Relaxed structures from a DFT study of the recoil ejection of Ag from the surface of bare Ag(111)

They can include metastable forms, forms that only their symmetry keeps from distorting, and reference structures, such as a clean host or a free molecule. Many lattices were held, and may come from another functional. Learned potentials proposed many of the starting structures, and made any amorphous part.

A slab (60 Ag atoms), relaxed in r2SCAN with the first 24 atoms held:
60
Lattice="9.9855 0 0 -4.9927 8.6477 0 0 0 23.4" pbc="T T F"
Ag 3.329 0 2
Ag 8.321 0 2
Ag 0.832 1.441 2
Ag 5.825 1.441 2
Ag -1.664 2.883 2
Ag 3.328 2.883 2
Ag 0.832 4.324 2
Ag 5.825 4.324 2
Ag -1.664 5.765 2
Ag 3.329 5.765 2
Ag -4.161 7.206 2
Ag 0.832 7.206 2
Ag 1.664 0 4.354
Ag 6.657 0 4.354
Ag -0.832 1.441 4.354
Ag 4.161 1.441 4.354
Ag 1.664 2.883 4.354
Ag 6.657 2.883 4.354
Ag -0.832 4.324 4.354
Ag 4.161 4.324 4.354
Ag -3.328 5.765 4.354
Ag 1.664 5.765 4.354
Ag -0.832 7.206 4.354
Ag 4.161 7.206 4.354
Ag 2.488 1.429 6.724
Ag 7.481 1.428 6.724
Ag -0.007 2.87 6.725
Ag 4.985 2.87 6.724
Ag 2.489 4.311 6.725
Ag 7.481 4.311 6.725
Ag -0.008 5.752 6.724
Ag 4.985 5.753 6.724
Ag -2.504 7.194 6.724
Ag 2.488 7.194 6.725
Ag -0.008 8.635 6.725
Ag 4.985 8.635 6.726
Ag 0.818 1.419 9.099
Ag 5.812 1.419 9.099
Ag 3.316 2.859 9.1
Ag 8.308 2.859 9.1
Ag 0.817 4.301 9.1
Ag 5.811 4.301 9.1
Ag -1.678 5.742 9.099
Ag 3.315 5.743 9.099
Ag 0.819 7.185 9.1
Ag 5.812 7.183 9.1
Ag -1.677 8.625 9.099
Ag 3.315 8.625 9.1
Ag 4.138 1.402 11.476
Ag 9.13 1.403 11.476
Ag 1.642 2.845 11.476
Ag 6.634 2.846 11.478
Ag -0.855 4.285 11.476
Ag 4.138 4.285 11.476
Ag 1.64 5.727 11.476
Ag 6.634 5.727 11.476
Ag -0.855 7.168 11.477
Ag 4.138 7.169 11.477
Ag -3.352 8.609 11.476
Ag 1.641 8.609 11.475
